Relaxed surfaces of CsAg7Bi8F32 (Immm)

Miller indices refer to the conventional cell with roughly a = 7.9 Å, b = 15.8 Å, c = 11.9 Å. A slab's termination, or an adsorbate's site, needn't be the most stable one. Unless it was free, the lattice is the bulk crystal's, which may come from another functional.

A (021) slab (28 Ag, 32 Bi, 4 Cs and 128 F atoms), relaxed in r2SCAN with the first 92 atoms held:
192
Lattice="7.9278 0 0 0 28.6793 0 0 0 28.2929" pbc="T T F"
F 1.957 3.554 11.559
F 5.971 3.554 11.559
F 1.957 17.923 11.605
F 5.971 17.923 11.605
F 1.972 25.015 11.623
F 5.956 25.015 11.623
F 0 6.743 11.729
F 0 14.161 11.712
F 3.964 14.174 11.725
F 0 21.304 11.664
F 3.964 21.311 11.681
F 3.964 6.664 11.772
F 3.964 28.368 11.903
F 0 28.298 11.959
Ag 0 2.153 12.431
Ag 3.964 2.158 12.438
Bi 1.961 13.063 12.448
Bi 5.967 13.063 12.448
Bi 2.003 20.206 12.408
Bi 5.925 20.206 12.408
Bi 1.961 5.667 12.54
Bi 5.967 5.667 12.54
Ag 0 9.365 12.494
Cs 3.964 9.365 12.494
Ag 0 23.705 12.494
Ag 3.964 23.705 12.494
Ag 0 16.577 12.557
Ag 3.964 16.572 12.55
Bi 2.003 27.203 12.58
Bi 5.925 27.203 12.58
F 0 19.111 13.029
F 3.964 19.041 13.085
F 3.964 12.066 13.216
F 0 4.569 13.277
F 3.964 4.556 13.264
F 0 11.987 13.259
F 0 26.106 13.324
F 3.964 26.099 13.307
F 1.957 0.807 13.384
F 5.971 0.807 13.384
F 1.957 15.177 13.429
F 5.971 15.177 13.429
F 1.972 22.394 13.365
F 5.956 22.394 13.365
F 1.767 7.861 13.494
F 6.161 7.861 13.494
F 2.197 20.235 14.799
F 5.731 20.235 14.799
F 1.992 5.701 14.928
F 5.936 5.701 14.928
F 2.007 12.919 14.864
F 5.921 12.919 14.864
F 2.007 27.289 14.909
F 5.921 27.289 14.909
F 0 1.997 14.985
F 3.964 1.99 14.969
F 3.964 16.108 15.033
F 0 23.539 15.029
F 3.964 23.526 15.016
F 0 16.029 15.077
F 0 9.054 15.208
F 3.964 8.984 15.264
Bi 1.961 0.892 15.713
Bi 5.967 0.892 15.713
Ag 0 11.523 15.743
Ag 3.964 11.518 15.735
Ag 0 4.391 15.799
Ag 3.964 4.391 15.799
Bi 2.003 15.033 15.845
Bi 5.925 15.033 15.845
Cs 0 18.73 15.799
Ag 3.964 18.73 15.799
Bi 2.003 22.428 15.753
Bi 5.925 22.428 15.753
Bi 1.961 7.889 15.885
Bi 5.967 7.889 15.885
Ag 0 25.937 15.855
Ag 3.964 25.942 15.862
F 3.964 28.477 16.334
F 0 28.406 16.39
F 0 21.431 16.521
F 0 6.785 16.612
F 3.964 6.792 16.629
F 0 13.921 16.568
F 3.964 13.934 16.581
F 3.964 21.352 16.564
F 1.992 3.08 16.669
F 5.936 3.08 16.669
F 2.007 10.172 16.688
F 5.921 10.172 16.688
F 2.007 24.542 16.734
F 5.921 24.542 16.734
F 3.964 10.88 7.808
F 0 4.394 8.202
F 0 25.633 8.212
F 3.964 25.598 8.216
F 2.26 1.594 8.399
F 5.667 1.594 8.399
F 3.964 4.701 8.406
F 3.964 18.866 8.401
F 2.032 15.814 8.521
F 5.896 15.814 8.521
F 0 18.914 8.451
Cs 0 28.525 8.492
F 0 12.197 8.559
F 2.007 22.811 8.553
F 5.921 22.811 8.553
F 0 9.661 8.918
Ag 0 14.453 9.14
Ag 3.964 21.418 9.103
Bi 1.977 3.597 9.239
Bi 5.951 3.597 9.239
Bi 2.026 10.925 9.151
Bi 5.902 10.925 9.151
Ag 0 21.448 9.153
Ag 3.964 7.023 9.292
Ag 3.964 14.526 9.298
Bi 1.98 17.857 9.312
Bi 5.948 17.857 9.312
Bi 2.006 24.858 9.31
Bi 5.922 24.858 9.31
Ag 3.964 0.173 9.473
Ag 0 7.503 9.554
F 2.446 8.844 9.619
F 5.482 8.844 9.619
F 0 2.522 9.988
F 3.964 2.709 10.121
F 2.068 13.167 10.105
F 5.86 13.167 10.105
F 0 16.836 10.077
F 3.964 16.932 10.144
F 2.015 20.156 10.102
F 5.913 20.156 10.102
F 0 23.879 10.095
F 3.964 23.886 10.126
F 1.889 5.81 10.156
F 6.039 5.81 10.156
F 2.153 27.205 10.173
F 5.775 27.205 10.173
F 3.964 11.261 10.331
F 1.501 10.865 11.32
F 6.427 10.865 11.32
F 2.463 17.23 16.973
F 5.465 17.23 16.973
F 0 16.835 17.962
F 1.811 0.891 18.119
F 6.117 0.891 18.119
F 0 11.164 18.149
F 2.075 22.286 18.137
F 5.853 22.286 18.137
F 0 4.209 18.167
F 3.964 4.216 18.198
F 1.949 7.939 18.191
F 5.979 7.939 18.191
F 3.964 11.259 18.215
F 1.896 14.928 18.188
F 6.032 14.928 18.188
F 0 25.386 18.172
F 3.964 25.573 18.305
F 1.518 19.251 18.674
F 6.41 19.251 18.674
Ag 3.964 20.592 18.738
Ag 0 27.922 18.819
Bi 1.958 3.237 18.983
Bi 5.97 3.237 18.983
Bi 1.984 10.238 18.981
Bi 5.944 10.238 18.981
Ag 0 13.569 18.995
Ag 0 21.072 19.001
Ag 3.964 6.648 19.139
Bi 1.938 17.17 19.142
Bi 5.99 17.17 19.142
Bi 1.987 24.498 19.053
Bi 5.941 24.498 19.053
Ag 0 6.677 19.189
Ag 3.964 13.642 19.153
F 3.964 18.434 19.375
F 1.957 5.284 19.74
F 5.971 5.284 19.74
F 3.964 15.898 19.734
F 3.964 9.181 19.842
F 1.932 12.281 19.772
F 5.996 12.281 19.772
Cs 3.964 28.25 19.801
F 0 9.229 19.892
F 0 23.394 19.886
F 1.703 26.501 19.894
F 6.224 26.501 19.894
F 0 2.497 20.077
F 3.964 2.462 20.081
F 3.964 23.701 20.09
F 0 17.215 20.485

A (101) slab (14 Ag, 16 Bi, 2 Cs and 64 F atoms), relaxed in r2SCAN with the first 44 atoms held:
96
Lattice="10.6929 0 0 -1.083 10.6379 0 0 0 28.2846" pbc="T T F"
F 1.823 2.018 11.635
F 5.428 3.022 11.612
F 2.457 5.706 11.612
F 9.416 4.464 11.747
F 6.422 7.109 11.676
F 3.487 9.819 11.747
Bi 8.623 6.55 12.418
Bi 5.643 9.242 12.418
Cs 0 0 12.466
Bi 3.967 1.396 12.515
Ag 7.805 2.609 12.466
Bi 0.987 4.088 12.515
Ag 4.805 5.319 12.466
Ag 1.805 8.029 12.466
F 6.123 0.819 13.185
F 0.194 6.174 13.185
F 3.188 3.529 13.256
F 7.153 4.931 13.32
F 4.182 7.616 13.32
F 7.787 8.62 13.298
F 10.171 2.549 13.489
F 1.506 10.377 13.489
F 8.707 6.523 14.795
F 5.608 9.323 14.795
F 3.974 1.386 14.917
F 0.976 4.094 14.917
F 7.965 2.857 15.009
F 4.945 5.474 14.996
F 2.036 8.213 15.009
F 0.194 0.215 15.295
Bi 7.169 4.941 15.685
Bi 4.189 7.632 15.685
Ag 6.329 0.988 15.769
Ag 3.336 3.692 15.769
Ag 0.342 6.397 15.769
Ag 8.14 9.011 15.769
Bi 10.195 2.444 15.852
Bi 1.399 10.39 15.852
F 6.477 7.169 16.242
F 1.726 1.91 16.541
F 9.399 4.527 16.529
F 3.552 9.81 16.529
F 5.695 3.291 16.621
F 2.697 5.999 16.621
F 6.121 1.026 8.249
F 0.401 6.194 8.249
F 7.849 8.689 8.32
F 3.144 3.48 8.499
F 6.836 4.541 8.535
F 3.825 7.261 8.535
F 9.735 1.882 8.664
F 0.886 9.876 8.664
Bi 8.23 0.276 9.108
Ag 6.255 6.924 9.1
Bi -0.559 8.216 9.108
Ag 1.499 1.66 9.187
Ag 9.189 4.188 9.222
Ag 3.236 9.566 9.222
Bi 5.409 3.017 9.276
Bi 2.454 5.686 9.276
F 9.231 10.218 9.774
F 7.477 2.347 10.035
F 4.615 5.108 10.039
F 8.664 6.505 10.03
F 1.578 7.676 10.035
F 5.594 9.278 10.03
F 4.004 1.283 10.18
F 0.871 4.113 10.18
F 8.147 0.248 11.332
F -0.578 8.13 11.332
F 8.684 0.729 16.759
F -0.154 8.713 16.759
F 3.519 3.896 18.12
F 7.122 4.962 18.054
F 4.215 7.588 18.054
F 6.507 1.243 18.154
F 10.16 2.449 18.169
F 0.578 6.599 18.154
F 1.407 10.355 18.169
F 8.318 9.208 18.328
Bi 5.615 3.246 18.91
Bi 2.661 5.914 18.91
Bi 8.64 0.728 19.017
Ag 9.553 4.761 19.023
Bi -0.151 8.669 19.017
Ag 3.769 9.986 19.023
Ag 1.822 2.017 19.094
F 4.219 1.693 19.593
F 1.257 4.369 19.593
F 7.817 2.778 19.836
F 1.972 8.059 19.836
F 0.163 0.181 19.851
Cs 6.576 7.279 19.905
F 9.422 7.034 19.982
F 6.043 10.086 19.982
F 4.633 5.128 20.059

A (010) slab (14 Ag, 16 Bi, 2 Cs and 64 F atoms), relaxed in r2SCAN with the first 36 atoms held:
96
Lattice="7.9278 0 0 0 11.9443 0 0 0 32.4012" pbc="T T F"
Bi 2.003 3.106 14.241
Bi 5.925 3.106 14.241
F 3.964 4.428 14.235
F 3.964 7.516 14.235
Bi 2.003 8.839 14.241
Bi 5.925 8.839 14.241
F 3.964 1.76 14.322
F 0 1.85 14.329
F 0 4.432 14.253
F 0 7.513 14.253
F 0 10.094 14.329
F 3.964 10.184 14.322
Ag 0 0 16.125
Ag 3.964 0 16.133
F 1.957 1.649 16.173
F 5.971 1.649 16.173
F 2.007 4.323 16.228
F 5.921 4.323 16.228
F 2.007 7.621 16.228
F 5.921 7.621 16.228
F 1.957 10.295 16.173
F 5.971 10.295 16.173
Ag 0 5.972 16.268
Ag 3.964 5.972 16.277
F 3.964 1.541 18.148
F 3.964 4.122 18.072
F 0 4.212 18.08
F 0 7.733 18.08
F 3.964 7.822 18.072
F 3.964 10.404 18.148
F 0 1.544 18.166
Bi 1.961 2.867 18.16
Bi 5.967 2.867 18.16
Bi 1.961 9.078 18.16
Bi 5.967 9.078 18.16
F 0 10.4 18.166
Ag 0 5.972 8.408
Ag 3.964 5.972 8.357
F 2.007 4.495 8.47
F 5.921 4.495 8.47
F 2.007 7.449 8.47
F 5.921 7.449 8.47
F 3.964 2.01 9.725
F 3.964 9.935 9.725
F 0 1.976 9.789
F 0 9.968 9.789
Bi 2.009 3.217 10.226
Bi 5.919 3.217 10.226
Bi 2.009 8.727 10.226
Bi 5.919 8.727 10.226
F 0 4.469 10.388
F 3.964 4.482 10.42
F 0 7.476 10.388
F 3.964 7.462 10.42
Cs 0 0 11.927
F 1.968 4.39 12.222
F 5.96 4.39 12.222
F 1.968 7.555 12.222
F 5.96 7.555 12.222
F 2.233 1.792 12.267
F 5.694 1.792 12.267
Ag 0 5.972 12.336
Ag 3.964 5.972 12.345
F 2.233 10.152 12.267
F 5.694 10.152 12.267
Ag 3.964 0 12.453
Ag 0 5.972 19.948
Ag 0 0 20.056
Ag 3.964 0 20.065
F 1.731 4.18 20.134
F 6.197 4.18 20.134
F 1.731 7.764 20.134
F 6.197 7.764 20.134
F 1.996 1.582 20.179
F 5.932 1.582 20.179
F 1.996 10.362 20.179
F 5.932 10.362 20.179
Cs 3.964 5.972 20.474
F 0 1.49 21.981
F 3.964 1.504 22.013
F 3.964 10.441 22.013
F 0 10.455 21.981
Bi 1.955 2.755 22.176
Bi 5.973 2.755 22.176
Bi 1.955 9.189 22.176
Bi 5.973 9.189 22.176
F 3.964 3.996 22.612
F 3.964 7.948 22.612
F 0 3.962 22.676
F 0 7.982 22.676
F 1.957 1.477 23.931
F 5.97 1.477 23.931
F 1.957 10.467 23.931
F 5.97 10.467 23.931
Ag 0 0 24.044
Ag 3.964 0 23.993

A (011) slab (14 Ag, 16 Bi, 2 Cs and 64 F atoms), relaxed in r2SCAN with the first 54 atoms held:
96
Lattice="7.9278 0 0 3.9639 9.9311 0 0 0 35.4612" pbc="T T F"
Ag 3.964 0.361 12.87
Ag 7.928 0.368 12.876
F 3.964 2.92 12.864
F 7.928 2.904 12.856
F 3.964 7.793 13.192
F 7.928 7.745 13.269
F 1.972 4.538 14.045
F 5.956 4.538 14.045
Bi 5.925 6.919 14.219
Bi 9.931 6.919 14.219
F 5.971 9.339 14.217
F 9.885 9.339 14.217
F 3.964 1.063 15.331
F 7.928 1.051 15.318
Ag 3.964 3.591 15.302
Ag 7.928 3.591 15.302
F 3.964 6.12 15.272
F 7.928 6.132 15.286
Bi 2.003 0.264 16.385
Bi 5.925 0.264 16.385
F 5.921 7.775 16.387
F 9.935 7.775 16.387
F 1.972 2.645 16.559
F 5.956 2.645 16.559
F 3.964 9.369 17.335
F 7.928 9.321 17.411
F 3.964 4.263 17.74
F 7.928 4.279 17.747
Ag 3.964 6.822 17.733
Ag 7.928 6.815 17.728
F 2.197 1.086 18.63
F 5.731 1.086 18.63
Bi 2.003 3.472 18.799
Bi 5.925 3.472 18.799
F 5.921 5.792 19.021
F 9.935 5.792 19.021
F 3.964 2.727 19.923
F 7.928 2.787 19.856
Cs 0 0 20.073
Ag 3.964 0 20.073
F 7.928 7.204 20.224
F 3.964 7.144 20.291
F 1.957 4.139 21.125
F 5.971 4.139 21.125
Bi 5.967 6.459 21.347
Bi 9.889 6.459 21.347
F 6.161 8.845 21.517
F 9.695 8.845 21.517
Ag 3.964 3.116 22.419
Ag 7.928 3.109 22.414
F 3.964 5.652 22.399
F 7.928 5.669 22.407
F 3.964 0.61 22.736
F 7.928 0.562 22.812
F 3.964 0.674 8.071
F 7.928 1.134 8.066
Ag 7.928 3.41 8.531
Bi 2.011 0.61 9.412
Bi 5.916 0.61 9.412
F 5.581 8.407 9.359
F 10.274 8.407 9.359
F 2.056 3.058 9.526
F 5.871 3.058 9.526
Cs 7.928 6.933 9.693
F 7.928 0.261 10.519
F 7.928 9.732 10.453
F 7.928 4.371 10.722
Ag 3.964 7.245 10.744
F 3.964 4.673 10.909
F 2.103 1.35 11.559
F 5.825 1.35 11.559
Bi 2.023 3.773 11.821
Bi 5.905 3.773 11.821
F 5.962 6.12 11.931
F 9.893 6.12 11.931
F 5.89 7.302 23.595
F 9.966 7.302 23.595
F 1.979 2.227 23.793
F 5.949 2.227 23.793
Bi 5.994 9.649 23.772
Bi 9.861 9.649 23.772
F 7.928 8.754 24.682
F 3.964 3.74 24.756
F 7.928 3.77 24.826
Ag 3.964 6.312 24.862
Ag 7.928 6.289 24.875
F 3.964 8.85 24.909
F 2.064 0.627 25.898
F 5.864 0.627 25.898
Bi 2.023 3.116 25.882
Bi 5.905 3.116 25.882
F 5.923 5.298 25.92
F 9.932 5.298 25.92
Ag 7.928 0.17 26.934
F 7.928 2.503 27.158
F 3.964 2.907 27.16
